Relaxed structures: Pnma ThSe2(100) on P4mm BaTiO3(100)

2 cells of ThSe2(100) on 5 of BaTiO3(100), with [010] along [02-1]; the film is strained by +0.8% and −1.1% in the plane and +0.2% along its normal. The learned potential PET-MAD placed the film on the substrate, for up to three pairs of terminations. DFT then relaxed up to 6 Å on each side of the interface, with the rest of the substrate held and the rest of the film rigid, and the same atoms of each slab alone.

The interface (25 Ba, 75 O, 48 Se, 24 Th and 25 Ti atoms), relaxed in r2SCAN+rVV10:
197
Lattice="-7.9523 4.0379 0 -3.9762 -8.0758 0 0 0 57.6" pbc="T T F"
O -3.88 -6.147 7.027
O -9.894 -4.188 7.049
O -5.917 -4.189 7.049
O -7.856 -2.109 7.027
O -3.88 -2.109 7.027
O -9.893 -0.151 7.049
O -5.917 -0.151 7.049
O -1.941 -0.151 7.049
O -7.856 1.929 7.027
O -3.88 1.929 7.027
Ti -6.04 -5.98 7.159
Ti -10.016 -1.942 7.159
Ti -6.04 -1.942 7.159
Ti -2.064 -1.942 7.159
Ti -6.04 2.096 7.159
O -5.942 -6.109 9.039
Ba -7.971 -4.029 8.96
Ba -3.995 -4.029 8.96
O -9.918 -2.072 9.039
O -5.942 -2.072 9.039
O -1.966 -2.072 9.039
Ba -7.971 0.009 8.96
Ba -3.995 0.009 8.96
Ba -0.019 0.009 8.96
O -5.942 1.966 9.039
O -3.928 -6.114 11.027
Ti -6.033 -5.975 11.044
O -9.921 -4.141 11.029
O -5.945 -4.141 11.029
O -7.904 -2.076 11.027
O -3.928 -2.076 11.027
Ti -10.009 -1.937 11.044
Ti -6.033 -1.937 11.044
Ti -2.057 -1.937 11.044
O -9.921 -0.103 11.029
O -5.945 -0.103 11.029
O -1.969 -0.103 11.029
O -7.904 1.962 11.027
O -3.928 1.962 11.027
Ti -6.033 2.101 11.044
Ba -3.976 -8.063 13.012
O -5.964 -6.101 13.012
Ba -7.952 -4.025 13.012
Ba -3.976 -4.025 13.012
O -9.94 -2.064 13.012
O -5.964 -2.063 13.012
O -1.988 -2.063 13.012
Ba -7.952 0.013 13.012
Ba -3.976 0.013 13.012
O -5.964 1.974 13.012
O -3.976 -6.101 15
Ti -5.964 -5.989 15
O -9.94 -4.123 15
O -5.964 -4.123 15
O -7.952 -2.064 15
O -3.976 -2.063 15
Ti -9.94 -1.951 15
Ti -5.964 -1.951 15
Ti -1.988 -1.951 15
O -9.94 -0.085 15
O -5.964 -0.085 15
O -1.988 -0.085 15
O -7.952 1.974 15
O -3.976 1.974 15
Ti -5.964 2.087 15
Ba -3.976 -8.063 16.989
O -5.964 -6.101 16.989
Ba -7.952 -4.025 16.989
Ba -3.976 -4.025 16.989
O -9.94 -2.064 16.989
O -5.964 -2.063 16.989
O -1.988 -2.063 16.989
Ba -7.952 0.013 16.989
Ba -3.976 0.013 16.989
O -5.964 1.974 16.989
O -3.976 -6.101 18.977
Ti -5.964 -5.989 18.977
O -9.94 -4.123 18.977
O -5.964 -4.123 18.977
O -7.952 -2.064 18.977
O -3.976 -2.063 18.977
Ti -9.94 -1.951 18.977
Ti -5.964 -1.951 18.977
Ti -1.988 -1.951 18.977
O -9.94 -0.085 18.977
O -5.964 -0.085 18.977
O -1.988 -0.085 18.977
O -7.952 1.974 18.977
O -3.976 1.974 18.977
Ti -5.964 2.087 18.977
Ba -3.976 -8.072 20.949
O -5.969 -6.105 20.928
Ba -7.95 -4.033 20.948
O -9.944 -2.069 20.924
O -5.962 -2.068 20.926
O -1.989 -2.067 20.928
Ba -7.948 0.009 20.948
Ba -3.975 0.007 20.949
O -5.963 1.972 20.929
Ba -3.975 -4.032 20.951
O -3.987 -6.108 22.96
Ti -5.96 -6.012 23.011
O -9.94 -4.113 22.971
O -5.966 -4.112 22.979
O -7.958 -2.06 22.952
O -3.978 -2.062 22.971
Ti -9.93 -1.974 23
Ti -5.951 -1.97 23.006
Ti -1.978 -1.972 23.01
O -9.945 -0.072 22.972
O -5.957 -0.067 22.973
O -1.995 -0.072 22.975
O -7.953 1.981 22.96
O -3.983 1.976 22.969
Ti -5.949 2.07 23.016
Ba -3.974 -8.057 24.873
O -5.975 -6.12 24.88
Ba -3.97 -4.055 24.886
Ba -7.936 -4.008 24.881
O -9.949 -2.088 24.857
O -5.981 -2.06 24.864
O -1.973 -2.065 24.876
Ba -7.948 0.011 24.854
Ba -3.971 -0.009 24.885
O -5.966 1.975 24.896
Se -4.112 -2.391 27.859
Se -8.531 -1.085 28.043
Se -3.816 -6.383 28.261
Se -7.342 -4.253 28.426
Th -6.131 -1.421 29.613
Th -9.858 -3.847 29.721
Th -2.12 -3.325 29.65
Se -7.129 1.567 29.892
Th -5.947 -6.094 30.042
Se -3.224 -0.514 30.364
Se -4.769 -3.757 31.337
Se -8.775 -1.732 31.41
Se -4.064 -7.52 31.901
Se -8.224 -5.408 31.899
Se -1.713 -2.628 32.545
Se -5.773 -0.592 32.521
Th -6.934 1.949 33.432
Th -2.963 -5.136 33.509
Th -6.94 -3.117 33.509
Th -3.001 -0.124 33.488
Se -5.734 -5.652 34.338
Se -9.71 -3.634 34.338
Se -4.148 -2.369 35.179
Se -8.124 -0.35 35.179
Se -0.819 -0.744 35.626
Se -4.795 1.275 35.626
Se -3.212 -5.536 36.468
Se -7.188 -3.517 36.468
Th -5.983 -6.053 37.297
Th -9.959 -4.034 37.297
Th -2.008 -3.024 37.321
Th -5.984 -1.005 37.321
Se -3.212 -0.487 38.153
Se -7.188 1.532 38.153
Se -4.797 -3.772 38.994
Se -8.773 -1.753 38.994
Se -4.148 -7.417 39.44
Se -8.124 -5.398 39.44
Se -1.756 -2.626 40.279
Se -5.732 -0.607 40.279
Th -2.963 -5.136 41.137
Th -6.94 -3.117 41.137
Th -2.959 -0.092 41.113
Th -6.936 1.927 41.113
Se -5.734 -5.652 41.966
Se -9.71 -3.634 41.966
Se -4.148 -2.369 42.807
Se -8.124 -0.35 42.807
Se -0.819 -0.744 43.254
Se -4.795 1.275 43.254
Se -3.212 -5.536 44.096
Se -7.188 -3.517 44.096
Th -5.983 -6.053 44.925
Th -9.959 -4.034 44.925
Th -2.008 -3.024 44.949
Th -5.984 -1.005 44.949
Se -3.223 -0.485 45.908
Se -7.199 1.534 45.908
Se -4.77 -3.656 46.459
Se -8.746 -1.637 46.459
Se -4.159 -7.422 47.044
Se -8.135 -5.403 47.044
Se -1.787 -2.612 48.286
Se -5.763 -0.594 48.286
Th -3.03 -5.173 48.486
Th -7.006 -3.154 48.486
Th -2.813 0.35 48.912
Th -6.789 2.369 48.912
Se -5.402 -4.935 50.013
Se -9.378 -2.916 50.013
Se -0.693 -0.391 50.637
Se -4.669 1.628 50.637

The strained slab of Pnma ThSe2(100) alone (48 Se and 24 Th atoms), relaxed in r2SCAN+rVV10:
72
Lattice="-7.9523 4.0379 0 -3.9762 -8.0758 0 0 0 35.84" pbc="T T F"
Se -4.167 -2.537 6.502
Se -8.143 -0.518 6.502
Se -3.486 -6.168 7.193
Se -7.461 -4.149 7.194
Th -2.128 -3.435 8.226
Th -6.104 -1.416 8.226
Th -5.922 -6.047 8.645
Th -9.898 -4.028 8.644
Se -3.172 -0.506 8.948
Se -7.148 1.513 8.947
Se -4.781 -3.789 10.073
Se -8.758 -1.77 10.073
Se -4.15 -7.508 10.655
Se -8.127 -5.489 10.655
Se -1.749 -2.656 11.221
Se -5.726 -0.637 11.221
Th -2.974 -0.128 12.133
Th -6.95 1.891 12.133
Th -2.947 -5.151 12.211
Th -6.923 -3.132 12.211
Se -5.718 -5.668 13.041
Se -9.694 -3.649 13.041
Se -4.132 -2.384 13.882
Se -8.108 -0.365 13.882
Se -0.802 -0.76 14.328
Se -4.779 1.259 14.328
Se -3.196 -5.552 15.171
Se -7.172 -3.533 15.171
Th -5.967 -6.068 16
Th -9.943 -4.05 16
Th -1.991 -3.039 16.023
Th -5.968 -1.02 16.023
Se -3.196 -0.502 16.855
Se -7.172 1.517 16.855
Se -4.781 -3.787 17.696
Se -8.757 -1.768 17.696
Se -4.132 -7.432 18.142
Se -8.108 -5.413 18.142
Se -1.74 -2.642 18.981
Se -5.716 -0.623 18.981
Th -2.947 -5.151 19.839
Th -6.923 -3.132 19.839
Th -2.943 -0.107 19.815
Th -6.919 1.912 19.815
Se -5.718 -5.668 20.669
Se -9.694 -3.649 20.669
Se -4.132 -2.384 21.51
Se -8.108 -0.365 21.51
Se -0.802 -0.76 21.956
Se -4.779 1.259 21.956
Se -3.196 -5.552 22.799
Se -7.172 -3.533 22.799
Th -5.967 -6.068 23.628
Th -9.943 -4.05 23.628
Th -1.991 -3.039 23.651
Th -5.968 -1.02 23.651
Se -3.206 -0.5 24.611
Se -7.183 1.519 24.611
Se -4.754 -3.672 25.161
Se -8.73 -1.653 25.161
Se -4.142 -7.438 25.746
Se -8.119 -5.419 25.746
Se -1.77 -2.628 26.988
Se -5.747 -0.609 26.988
Th -3.014 -5.189 27.189
Th -6.99 -3.17 27.189
Th -2.797 0.334 27.614
Th -6.773 2.353 27.614
Se -5.386 -4.951 28.715
Se -9.362 -2.932 28.715
Se -0.677 -0.406 29.339
Se -4.653 1.613 29.339
